Relaxed structures from a DFT study of Fe on Ga's site at the As core of the 90° Shockley partial in GaAs (F-43m)

They can include metastable forms and reference structures, such as a clean host or a free molecule. Learned potentials proposed many of the starting structures, and made any amorphous part.

The defect in the dipole's cell (As288FeGa287, charge -1, net moment 4 μB), relaxed in r2SCAN:
576
Lattice="19.6274 -19.6999 0.0151 21.968 19.6999 -0.0305 0 0 16.0337" pbc="T T T"
Ga 22.716 -15.997 0.01
As 22.62 -13.539 0.007
Ga 17.989 -12.718 0.01
As 17.965 -10.255 0.007
As 10.98 -10.249 0.021
Ga 20.286 -9.437 0.005
As 20.326 -6.977 0.006
As 27.209 -6.983 -0.001
Ga 22.644 -6.152 0.002
Ga 29.514 -6.183 0.017
Ga 8.596 -6.113 0.017
Ga 15.705 -6.139 0
As 36.232 -3.808 -0.002
As 8.504 -3.656 0.017
As 22.77 -3.692 0
As 29.587 -3.727 0.01
Ga 3.808 -2.864 0.015
Ga 18.194 -2.869 0
As 18.537 -0.425 0
Ga 1.102 0.414 0.021
As 35.41 2.801 -0.012
As 21.142 2.869 -0.005
As 14.358 3 -0.01
Ga 16.641 3.749 -0.001
Ga 23.474 3.706 -0.008
Ga 37.722 3.693 -0.018
As 30.594 6.125 0.035
As 16.71 6.184 0.005
As 23.583 6.162 -0.003
Ga 19.004 6.988 -0.002
Ga 25.914 6.977 0
Ga 32.935 6.959 -0.004
As 12.132 9.411 -0.014
As 19.024 9.433 0.003
As 25.947 9.439 -0.002
Ga 14.428 10.207 0.025
Ga 21.32 10.263 -0.006
Ga 28.272 10.267 0.01
As 21.281 12.717 -0.009
As 28.246 12.731 -0.006
Ga 16.688 13.458 -0.004
Ga 23.582 13.544 -0.012
As 23.473 15.999 -0.021
Ga 18.846 16.798 -0.019
As 3.445 -0.414 0.078
Ga 7.907 0.399 0.057
Ga 30.583 3.639 0.057
As 14.402 12.644 0.067
Ga 31.899 -2.965 0.217
Ga 13.888 0.617 0.269
As 32.468 -0.577 0.697
Ga 11.644 0.609 1.302
As 34.736 -0.628 1.779
Ga 12.18 -6.048 1.943
As 12.243 -3.566 1.851
As 28.802 -0.469 1.943
Ga 24.335 0.425 1.928
As 10.968 2.931 1.894
Ga 8.702 7.013 1.944
As 16.967 -16.822 2.006
Ga 19.272 -15.99 2.013
As 19.164 -13.536 2.011
As 26.043 -13.505 1.988
Ga 14.463 -12.751 2.014
Ga 21.47 -12.717 2.009
As 14.464 -10.265 2.008
As 21.438 -10.261 2.006
As 28.306 -10.256 1.988
Ga 30.615 -9.503 2
Ga 9.818 -9.386 2.029
Ga 16.799 -9.436 2.013
Ga 23.74 -9.433 2.006
As 30.609 -7.077 2.006
As 16.841 -6.966 2.018
As 23.772 -6.98 2.004
As 9.829 -6.893 2.016
Ga 19.179 -6.153 2.011
Ga 26.078 -6.17 1.999
As 5.025 -3.666 2.027
As 19.31 -3.693 2.016
As 26.175 -3.715 1.995
Ga 35.117 -3.037 2.022
Ga 21.648 -2.858 2
Ga 28.481 -2.924 2.005
Ga 14.687 -2.808 1.979
As 21.977 -0.411 1.983
Ga 17.503 0.41 2.03
Ga 39.26 0.423 1.966
As 4.234 2.873 1.998
As 17.716 2.867 2.003
As 24.636 2.873 1.986
Ga 34.136 3.555 2
Ga 20.02 3.696 2.003
Ga 27.01 3.669 1.992
Ga 6.489 3.754 1.96
Ga 13.21 3.819 1.968
As 27.088 6.141 2
As 34.096 6.065 1.992
As 13.269 6.238 2.001
As 20.128 6.151 2.002
Ga 15.573 6.984 2.01
Ga 22.436 6.986 2.001
Ga 29.434 6.955 2.042
As 15.58 9.418 2.025
As 22.472 9.444 2.001
As 29.461 9.441 2.016
Ga 17.871 10.235 2.009
Ga 24.787 10.272 2.001
As 17.834 12.679 2.01
As 24.761 12.733 1.996
Ga 20.115 13.523 1.997
Ga 27.078 13.573 2.001
As 20.005 15.975 1.985
Ga 22.283 16.816 1.981
As 21.952 19.272 1.984
Ga 32.894 -6.294 2.114
Ga 7.345 -2.789 2.063
As 15.212 -0.399 2.059
Ga 4.646 0.424 2.065
As 31.692 2.768 2.121
As 32.861 -3.868 2.237
As 7.03 -0.336 2.202
Ga 31.067 0.364 2.44
As 11.756 -0.36 3.632
Ga 11.193 -2.749 3.913
As 38.086 -0.432 3.925
Ga 27.656 0.405 3.895
Ga 35.702 0.4 3.878
Ga 9.856 3.802 3.923
As 9.844 6.234 3.941
As 20.432 -16.825 4.016
Ga 22.724 -15.996 4.02
As 15.671 -13.547 4.013
As 22.615 -13.545 4.013
Ga 17.993 -12.722 4.014
Ga 24.906 -12.722 4.007
As 10.981 -10.263 4.025
As 17.97 -10.261 4.012
As 24.865 -10.275 4.007
Ga 27.16 -9.476 3.997
Ga 13.304 -9.389 4.004
Ga 20.289 -9.442 4.011
As 20.329 -6.984 4.01
As 27.161 -7.042 4.004
As 13.324 -6.898 3.982
Ga 29.471 -6.328 4.01
Ga 22.643 -6.154 4.006
Ga 15.682 -6.11 4.02
Ga 8.674 -5.998 4.027
As 29.464 -3.914 3.998
As 36.244 -3.779 4.04
As 22.766 -3.698 4.002
As 15.781 -3.643 4.029
As 8.701 -3.49 4.031
Ga 3.784 -2.874 4.019
Ga 25.082 -2.874 3.995
Ga 18.164 -2.85 4.017
As 3.441 -0.42 4.017
As 25.353 -0.421 3.971
Ga 1.121 0.42 3.994
Ga 14.055 0.396 4.046
Ga 20.876 0.418 4.02
As 28.149 2.831 4.021
As 35.409 2.847 3.992
As 14.284 2.869 3.956
As 21.155 2.869 4.002
As 7.572 2.999 3.989
Ga 16.579 3.682 4.001
Ga 23.487 3.701 3.994
Ga 37.743 3.692 3.976
As 16.68 6.136 4.011
As 23.596 6.164 4
Ga 32.94 6.941 4.004
Ga 12.135 7.018 4.002
Ga 18.98 6.957 4.006
Ga 25.927 6.988 4
As 12.128 9.445 4.009
As 19.012 9.408 4.008
As 25.97 9.459 4
Ga 14.439 10.195 4.038
Ga 21.308 10.249 4.005
Ga 28.3 10.308 4.011
As 21.272 12.704 4
As 28.306 12.792 4
Ga 16.691 13.475 4.023
Ga 23.572 13.533 3.996
As 23.456 15.987 3.987
Ga 18.854 16.816 3.985
As 18.526 -0.407 4.074
Ga 30.575 3.607 4.121
As 30.595 6.098 4.07
As 14.423 12.622 4.078
Ga 31.677 -3.041 4.24
Ga 8.07 0.61 4.287
As 31.156 -0.639 4.774
Ga 10.308 0.6 5.325
As 28.852 -0.62 5.762
As 34.784 -0.483 5.932
Ga 39.254 0.417 5.932
As 10.938 2.924 5.905
As 16.953 -16.827 6.017
Ga 19.264 -15.999 6.02
As 19.157 -13.542 6.022
As 26.041 -13.503 6.025
Ga 14.504 -12.706 6.018
Ga 21.465 -12.725 6.02
As 21.43 -10.268 6.018
As 28.308 -10.259 6.001
As 14.483 -10.236 6.005
Ga 30.61 -9.481 6.03
Ga 9.818 -9.393 6.029
Ga 16.815 -9.426 6.015
Ga 23.732 -9.444 6.01
As 30.604 -7.052 6.038
As 16.855 -6.965 6.009
As 23.757 -6.994 6.013
As 9.829 -6.9 6.028
Ga 19.189 -6.153 6.013
Ga 26.063 -6.201 6.01
Ga 12.176 -6.051 6.007
As 26.131 -3.755 6.01
As 5 -3.695 6.014
As 19.32 -3.698 6.008
As 12.23 -3.564 6.005
Ga 28.432 -3.025 5.986
Ga 21.657 -2.865 6.008
Ga 35.081 -2.947 6.021
Ga 7.306 -2.808 6.014
As 21.991 -0.418 6.016
Ga 24.31 0.437 5.995
As 4.229 2.878 6.013
As 17.694 2.863 6.011
As 24.621 2.883 6.007
Ga 13.23 3.713 5.97
Ga 20.012 3.683 6.003
Ga 26.979 3.698 5.999
Ga 34.235 3.682 6.036
Ga 6.494 3.756 6.018
As 20.123 6.142 6.008
As 34.151 6.148 6.01
As 13.255 6.162 5.99
As 27.077 6.161 6.012
Ga 8.707 7.003 5.963
Ga 15.554 6.957 6.017
Ga 22.434 6.974 6.003
Ga 29.423 6.973 6.046
As 15.574 9.398 6.039
As 22.469 9.433 6.006
As 29.456 9.453 6.021
Ga 17.869 10.215 6.013
Ga 24.783 10.258 6.003
As 17.842 12.659 6.014
As 24.752 12.717 5.998
Ga 20.118 13.527 6.003
Ga 27.066 13.552 5.996
As 20.009 15.984 5.992
Ga 22.289 16.825 5.992
As 21.979 19.285 5.969
Ga 32.902 -6.289 6.093
Ga 14.642 -2.781 6.056
As 6.749 -0.398 6.093
Ga 4.468 0.415 6.054
Ga 17.326 0.417 6.071
As 31.906 2.821 6.149
As 32.868 -3.858 6.174
As 14.932 -0.332 6.197
Ga 32.554 0.436 6.464
As 10.198 -0.386 7.635
Ga 10.816 -2.773 7.912
As 25.508 -0.42 7.938
Ga 27.904 0.417 7.899
Ga 35.927 0.383 7.894
Ga 9.871 3.771 7.925
As 20.425 -16.826 8.028
Ga 22.717 -15.997 8.028
As 15.675 -13.535 8.028
As 22.62 -13.539 8.024
Ga 17.996 -12.713 8.028
Ga 24.903 -12.679 8.017
As 10.98 -10.253 8.038
As 17.968 -10.251 8.025
As 24.878 -10.235 8.016
Ga 13.313 -9.417 8.015
Ga 20.288 -9.435 8.023
Ga 27.183 -9.435 8.005
As 20.326 -6.976 8.023
As 27.204 -6.988 8.016
As 13.355 -6.943 7.99
Ga 22.644 -6.152 8.019
Ga 29.509 -6.195 8.036
Ga 8.596 -6.112 8.033
Ga 15.705 -6.14 8.017
As 36.23 -3.799 8.008
As 8.504 -3.656 8.033
As 15.834 -3.684 8.012
As 22.768 -3.692 8.017
As 29.567 -3.739 8.031
Ga 3.811 -2.863 8.032
Ga 18.194 -2.869 8.017
Ga 25.089 -2.862 8.01
As 18.536 -0.425 8.017
As 38.227 -0.439 7.967
Ga 1.107 0.416 8.04
Ga 20.857 0.419 8
As 35.438 2.821 8.025
As 7.627 2.881 7.999
As 21.141 2.868 8.011
As 28.185 2.859 7.981
As 14.358 2.999 8.007
Ga 16.64 3.749 8.016
Ga 23.472 3.706 8.008
Ga 37.749 3.705 8.007
As 30.599 6.106 8.045
As 9.839 6.206 7.962
As 16.71 6.183 8.022
As 23.581 6.162 8.012
Ga 12.137 6.981 7.992
Ga 19.005 6.986 8.014
Ga 25.911 6.978 8.016
Ga 32.938 6.954 8.019
As 12.132 9.411 8.004
As 19.025 9.431 8.019
As 25.947 9.44 8.013
Ga 14.43 10.205 8.043
Ga 21.321 10.262 8.01
Ga 28.271 10.269 8.023
As 21.283 12.716 8.008
As 28.246 12.732 8.008
Ga 16.689 13.461 8.009
Ga 23.584 13.544 8.004
As 23.476 15.998 7.996
Ga 18.849 16.796 7.999
As 3.449 -0.413 8.095
Ga 7.907 0.4 8.074
Ga 30.591 3.616 8.105
As 14.404 12.642 8.087
Ga 31.88 -3.012 8.236
Ga 13.888 0.617 8.285
As 32.432 -0.623 8.747
Ga 11.643 0.609 9.318
As 34.724 -0.618 9.773
As 12.243 -3.565 9.868
Ga 24.332 0.426 9.949
As 10.968 2.93 9.911
As 16.972 -16.82 10.033
Ga 19.276 -15.989 10.035
As 19.165 -13.535 10.03
As 26.044 -13.505 10.005
Ga 14.464 -12.75 10.035
Ga 21.471 -12.716 10.027
As 14.464 -10.264 10.026
As 21.438 -10.261 10.024
As 28.306 -10.256 10.006
Ga 30.615 -9.504 10.019
Ga 9.818 -9.385 10.045
Ga 16.799 -9.435 10.031
Ga 23.741 -9.432 10.024
As 30.607 -7.077 10.026
As 16.841 -6.966 10.036
As 23.772 -6.98 10.022
As 9.83 -6.892 10.032
Ga 19.179 -6.153 10.029
Ga 26.077 -6.171 10.018
Ga 12.18 -6.048 9.959
As 5.025 -3.666 10.044
As 19.309 -3.693 10.034
As 26.173 -3.715 10.015
Ga 35.106 -3.038 10.028
Ga 21.647 -2.859 10.019
Ga 28.479 -2.924 10.035
Ga 14.687 -2.808 9.996
As 28.799 -0.47 9.962
As 21.975 -0.411 10.001
Ga 17.503 0.409 10.048
Ga 39.269 0.426 9.992
As 4.235 2.873 10.016
As 17.716 2.867 10.02
As 24.635 2.874 10.001
Ga 34.141 3.556 10.036
Ga 20.02 3.695 10.02
Ga 27.008 3.673 10.013
Ga 6.489 3.754 9.977
Ga 13.21 3.819 9.985
As 27.086 6.144 10.012
As 34.097 6.066 10.015
As 13.269 6.238 10.018
As 20.129 6.15 10.019
Ga 8.702 7.013 9.962
Ga 15.573 6.983 10.027
Ga 22.436 6.985 10.018
Ga 29.432 6.961 10.048
As 15.581 9.418 10.043
As 22.473 9.444 10.018
As 29.46 9.445 10.025
Ga 17.872 10.234 10.023
Ga 24.787 10.273 10.017
As 17.835 12.679 10.022
As 24.762 12.733 10.012
Ga 20.117 13.521 10.013
Ga 27.079 13.573 10.017
As 20.008 15.973 10.001
Ga 22.285 16.816 9.997
As 21.958 19.272 10.001
Ga 32.893 -6.297 10.134
Ga 7.346 -2.789 10.08
As 15.212 -0.398 10.076
Ga 4.648 0.424 10.083
As 7.031 -0.336 10.219
As 31.696 2.768 10.16
As 32.854 -3.869 10.264
Ga 31.047 0.374 10.506
As 11.756 -0.36 11.649
Ga 11.193 -2.748 11.929
As 38.077 -0.438 11.93
Ga 27.661 0.409 11.92
Ga 35.68 0.38 11.949
Ga 9.856 3.802 11.94
As 20.434 -16.825 12.036
Ga 22.726 -15.995 12.038
As 15.667 -13.552 12.034
As 22.616 -13.544 12.031
Ga 17.989 -12.725 12.032
Ga 24.907 -12.72 12.024
As 10.981 -10.257 12.042
As 17.968 -10.263 12.03
As 24.866 -10.273 12.025
Ga 27.162 -9.472 12.015
Ga 13.303 -9.386 12.022
Ga 20.288 -9.443 12.028
As 20.329 -6.985 12.027
As 27.165 -7.038 12.022
As 13.325 -6.896 11.999
Ga 29.474 -6.317 12.03
Ga 22.643 -6.153 12.024
Ga 15.682 -6.109 12.037
Ga 8.674 -5.997 12.044
As 29.479 -3.903 12.021
As 36.244 -3.785 12.045
As 22.767 -3.698 12.02
As 15.781 -3.642 12.047
As 8.701 -3.49 12.048
Ga 3.783 -2.875 12.036
Ga 25.083 -2.872 12.016
Ga 18.164 -2.85 12.034
As 3.442 -0.421 12.034
As 25.356 -0.419 11.988
Ga 1.123 0.419 12.013
Ga 20.876 0.418 12.039
As 28.148 2.84 12.034
As 35.395 2.833 12.027
As 14.284 2.87 11.973
As 21.155 2.87 12.019
As 7.572 2.999 12.006
Ga 16.579 3.682 12.018
Ga 23.487 3.702 12.011
Ga 37.728 3.685 12
As 16.68 6.136 12.029
As 9.845 6.234 11.958
As 23.597 6.164 12.016
Ga 32.937 6.947 12.027
Ga 12.135 7.018 12.019
Ga 18.981 6.958 12.022
Ga 25.928 6.989 12.017
As 12.128 9.445 12.026
As 19.011 9.409 12.024
As 25.97 9.46 12.016
Ga 21.308 10.249 12.021
Ga 28.301 10.308 12.025
As 21.272 12.704 12.017
As 28.306 12.791 12.015
Ga 16.691 13.474 12.032
Ga 23.572 13.533 12.013
As 23.456 15.986 12.005
Ga 18.851 16.813 11.997
As 18.526 -0.407 12.092
Ga 14.055 0.396 12.063
Ga 30.565 3.649 12.148
As 30.585 6.127 12.073
Ga 14.438 10.197 12.056
As 14.421 12.624 12.099
Ga 31.682 -2.991 12.265
Ga 8.07 0.609 12.305
As 31.232 -0.586 12.824
Ga 10.308 0.6 13.343
As 28.883 -0.609 13.767
As 34.711 -0.537 13.947
Ga 39.242 0.409 13.947
As 10.939 2.924 13.922
As 16.948 -16.833 14.034
Ga 19.259 -16.002 14.038
As 19.155 -13.545 14.039
As 26.042 -13.503 14.042
Ga 14.492 -12.711 14.035
Ga 21.463 -12.725 14.037
As 21.43 -10.268 14.035
As 28.308 -10.258 14.018
As 14.481 -10.239 14.022
Ga 30.609 -9.478 14.047
Ga 9.818 -9.389 14.046
Ga 16.812 -9.427 14.032
Ga 23.733 -9.442 14.027
As 16.855 -6.966 14.026
As 23.76 -6.992 14.03
As 9.829 -6.898 14.045
Ga 19.189 -6.154 14.03
Ga 26.065 -6.196 14.028
Ga 12.176 -6.05 14.024
As 26.141 -3.75 14.027
As 4.999 -3.697 14.032
As 19.32 -3.698 14.025
As 12.23 -3.563 14.022
Ga 28.442 -3.007 14.004
Ga 21.657 -2.865 14.026
Ga 35.105 -2.95 14.036
Ga 7.306 -2.808 14.031
As 21.993 -0.418 14.034
Ga 24.314 0.436 14.015
As 4.23 2.877 14.03
As 17.695 2.863 14.028
As 24.62 2.883 14.023
Ga 13.23 3.713 13.987
Ga 20.013 3.685 14.02
Ga 26.977 3.699 14.016
Ga 34.159 3.659 14.048
Ga 6.495 3.756 14.036
As 20.123 6.144 14.025
As 34.142 6.139 14.027
As 13.255 6.162 14.007
As 27.077 6.162 14.028
Ga 8.707 7.003 13.98
Ga 15.554 6.958 14.034
Ga 22.435 6.974 14.02
As 22.469 9.433 14.023
As 29.455 9.459 14.038
Ga 17.868 10.218 14.029
Ga 24.784 10.258 14.021
As 17.839 12.662 14.029
As 24.751 12.717 14.016
Ga 20.115 13.527 14.02
Ga 27.066 13.55 14.014
As 20.005 15.983 14.008
Ga 22.285 16.825 14.007
As 21.973 19.284 13.983
As 30.606 -7.05 14.055
Ga 32.897 -6.273 14.11
Ga 14.642 -2.78 14.073
As 6.749 -0.399 14.111
Ga 4.468 0.414 14.072
Ga 17.327 0.418 14.088
As 31.826 2.82 14.133
Ga 29.421 6.982 14.063
As 15.574 9.399 14.055
As 32.877 -3.847 14.189
As 14.932 -0.331 14.214
Fe 32.573 0.51 14.548
As 10.198 -0.386 15.653
Ga 10.816 -2.773 15.929
Ga 27.925 0.416 15.894
Ga 35.888 0.351 15.888
Ga 9.871 3.771 15.942
As 20.425 -16.827 16.043
As 15.668 -13.543 16.041
Ga 24.903 -12.678 16.033
As 24.88 -10.234 16.033
Ga 13.313 -9.415 16.031
Ga 27.184 -9.431 16.022
As 13.356 -6.942 16.007
As 15.834 -3.683 16.028
Ga 25.092 -2.858 16.024
As 25.519 -0.418 15.955
As 38.209 -0.442 15.979
Ga 20.859 0.42 16.016
As 7.627 2.88 16.016
As 28.182 2.861 15.997
As 9.839 6.205 15.978
Ga 12.137 6.981 16.009
